Relaxed structures: P21/m Pt6Si5(001) on P63/mmc GaS(0001)

1 cell of Pt6Si5(001) on 2 of GaS(0001), with [010] along [11-20]; the film is strained by +1.7% and +0.4% in the plane and −0.6% along its normal. The learned potential PET-MAD placed the film on the substrate, for up to three pairs of terminations. DFT then relaxed up to 6 Å on each side of the interface, with the rest of the substrate held and the rest of the film rigid, and the same atoms of each slab alone.

The interface (12 Ga, 12 Pt, 12 S and 10 Si atoms), relaxed in r2SCAN+rVV10:
46
Lattice="3.5784 0 0 0 6.198 0 0 0 50.4" pbc="T T F"
S 0 2.069 7.251
S 1.789 5.168 7.251
Ga 1.789 1.036 8.331
Ga 0 4.135 8.331
Ga 1.791 1.032 10.777
Ga 0.002 4.131 10.777
S 0 2.066 11.853
S 1.789 5.165 11.853
S 1.789 1.033 15.005
S 0 4.132 15.005
Ga 0 2.066 16.078
Ga 1.789 5.165 16.078
Ga 0 2.066 18.515
Ga 1.789 5.165 18.515
S 1.789 1.033 19.589
S 0 4.132 19.589
S 0 2.066 22.74
S 1.789 5.165 22.74
Ga 1.79 1.029 23.794
Ga 0.001 4.125 23.826
Ga 1.796 0.99 26.205
Ga 0.008 4.082 26.28
S 0.007 1.982 27.342
S 1.797 5.171 27.368
Pt 1.801 5.485 29.699
Pt 0.012 1.667 29.892
Si 1.801 3.166 30.111
Si 0.012 5.885 31.263
Si 0.012 2.402 32.178
Pt 1.801 4.36 32.186
Pt 0.011 6.072 33.669
Pt 1.801 2.157 33.773
Si 1.8 4.609 34.612
Si 0.015 1.512 35.46
Pt 0.017 5.386 36.408
Pt 1.804 2.89 36.488
Si 1.806 0.561 37.436
Si 0.016 3.667 38.283
Pt 0.013 6.121 39.128
Pt 1.805 2.208 39.212
Pt 0.011 3.925 40.698
Si 1.804 5.681 40.767
Si 1.804 2.3 41.628
Pt 1.809 0.269 42.977
Si 0.021 4.924 43.012
Pt 0.013 2.547 43.126

The strained slab of P21/m Pt6Si5(001) alone (12 Pt and 10 Si atoms), relaxed in r2SCAN+rVV10:
22
Lattice="3.5784 0 0 0 6.198 0 0 0 26.88" pbc="T T F"
Pt 1.808 5.722 6.807
Pt 0.019 1.806 6.913
Si 1.808 3.338 6.851
Si 0.019 5.969 8.266
Si 0.019 2.588 9.127
Pt 1.808 4.324 9.201
Pt 0.018 6.036 10.665
Pt 1.808 2.123 10.774
Si 1.807 4.575 11.605
Si 0.022 1.478 12.454
Pt 0.024 5.353 13.402
Pt 1.812 2.857 13.482
Si 1.813 0.527 14.43
Si 0.024 3.634 15.276
Pt 0.02 6.087 16.121
Pt 1.812 2.175 16.205
Pt 0.019 3.891 17.692
Si 1.811 5.647 17.761
Si 1.811 2.267 18.622
Pt 1.816 0.235 19.97
Si 0.029 4.891 20.005
Pt 0.02 2.514 20.119

The interface (12 Ga, 12 Pt, 12 S and 10 Si atoms), relaxed in r2SCAN+rVV10:
46
Lattice="3.5784 0 0 0 6.198 0 0 0 50.4" pbc="T T F"
S 0 2.069 7.044
S 1.789 5.168 7.044
Ga 1.789 1.036 8.124
Ga 0 4.135 8.124
Ga 1.791 1.032 10.57
Ga 0.002 4.131 10.57
S 0 2.066 11.646
S 1.789 5.165 11.646
S 1.789 1.033 14.797
S 0 4.132 14.797
Ga 0 2.066 15.871
Ga 1.789 5.165 15.871
Ga 0 2.066 18.308
Ga 1.789 5.165 18.308
S 1.789 1.033 19.381
S 0 4.132 19.381
S 0 2.066 22.533
S 1.789 5.165 22.533
Ga 1.789 1.039 23.625
Ga 0 4.128 23.576
Ga 3.576 4.107 25.992
Ga 1.788 1.105 26.081
S 1.787 5.157 27.074
S 3.577 2.133 27.241
Pt 1.789 4.9 29.399
Si 3.577 0.205 29.804
Pt 3.577 2.544 29.798
Pt 1.785 0.878 31.397
Si 1.784 3.206 31.477
Pt 3.573 4.735 31.726
Si 3.575 0.473 33.115
Pt 1.787 2.038 33.908
Si 3.575 3.899 33.951
Pt 3.573 0.337 35.47
Pt 1.786 4.199 35.57
Si 1.784 1.799 36.384
Si 3.578 4.896 37.232
Pt 0.001 1.022 38.18
Pt 1.789 3.518 38.26
Si 1.791 5.885 39.239
Si 0.006 2.73 40.112
Pt 1.795 4.192 40.889
Pt 3.575 0.417 40.955
Si 1.79 0.628 42.65
Pt 0.002 2.619 42.65
Si 1.791 4.244 43.251

The strained slab of P21/m Pt6Si5(001) alone (12 Pt and 10 Si atoms), relaxed in r2SCAN+rVV10:
22
Lattice="3.5784 0 0 0 6.198 0 0 0 26.88" pbc="T T F"
Si 0.008 0.361 6.516
Pt 1.797 5.054 6.617
Pt 0.006 2.671 7.017
Pt 1.795 0.966 8.49
Si 1.795 3.326 8.57
Pt 0.006 4.876 8.833
Si 0.006 0.629 10.168
Pt 1.795 2.189 10.971
Si 0.006 4.072 11.032
Pt 0.005 0.481 12.543
Pt 1.796 4.343 12.643
Si 1.794 1.943 13.457
Si 0.009 5.04 14.305
Pt 0.011 1.165 15.253
Pt 1.798 3.661 15.333
Si 1.801 6.029 16.313
Si 0.016 2.873 17.186
Pt 0.007 0.56 18.028
Pt 1.805 4.336 17.963
Si 1.8 0.772 19.723
Pt 0.011 2.763 19.724
Si 1.801 4.388 20.325

The interface (12 Ga, 12 Pt, 12 S and 10 Si atoms), relaxed in r2SCAN+rVV10:
46
Lattice="3.5784 0 0 0 6.198 0 0 0 50.4" pbc="T T F"
S 0 2.069 6.977
S 1.789 5.168 6.977
Ga 1.789 1.036 8.057
Ga 0 4.135 8.057
Ga 1.791 1.032 10.503
Ga 0.002 4.131 10.503
S 0 2.066 11.579
S 1.789 5.165 11.579
S 1.789 1.033 14.73
S 0 4.132 14.73
Ga 0 2.066 15.804
Ga 1.789 5.165 15.804
Ga 0 2.066 18.241
Ga 1.789 5.165 18.241
S 1.789 1.033 19.314
S 0 4.132 19.314
S 0 2.066 22.466
S 1.789 5.165 22.466
Ga 1.79 1.031 23.522
Ga 0 4.138 23.546
Ga 1.795 0.983 25.944
Ga 0.005 4.18 25.989
S 0.006 2.062 26.982
S 1.794 5.17 27.102
Si 0.017 2.137 29.664
Pt 1.806 3.522 30.284
Si 0.019 6.013 30.428
Pt 1.808 5.782 31.995
Pt 0.018 1.966 32.128
Si 1.808 3.451 32.829
Si 0.024 0.274 33.76
Pt 1.814 5.098 34.743
Pt 0.028 2.668 34.755
Si 1.815 1.252 35.719
Si 0.026 4.344 36.566
Pt 0.025 1.947 37.384
Pt 1.817 5.809 37.479
Si 1.815 2.18 38.992
Pt 0.023 4.065 39.065
Si 1.814 5.618 39.862
Pt 1.812 1.385 41.197
Si 0.023 2.937 41.486
Pt 0.023 5.294 41.543
Pt 1.814 3.581 43.027
Pt 0.027 1.232 43.443
Si 1.817 5.908 43.474

The strained slab of P21/m Pt6Si5(001) alone (12 Pt and 10 Si atoms), relaxed in r2SCAN+rVV10:
22
Lattice="3.5784 0 0 0 6.198 0 0 0 26.88" pbc="T T F"
Si 0.05 2.128 6.513
Pt 1.839 3.519 7.155
Si 0.049 5.998 7.259
Pt 1.839 5.791 8.837
Pt 0.049 1.977 8.966
Si 1.838 3.461 9.677
Si 0.047 0.29 10.608
Pt 0.045 2.681 11.595
Pt 1.835 5.118 11.588
Si 1.834 1.274 12.566
Si 0.044 4.365 13.413
Pt 0.043 1.969 14.231
Pt 1.835 5.831 14.326
Si 1.833 2.201 15.839
Pt 0.042 4.087 15.912
Si 1.833 5.639 16.709
Pt 1.831 1.406 18.044
Si 0.042 2.959 18.333
Pt 0.041 5.316 18.39
Pt 1.832 3.603 19.875
Pt 0.045 1.253 20.29
Si 1.836 5.929 20.321
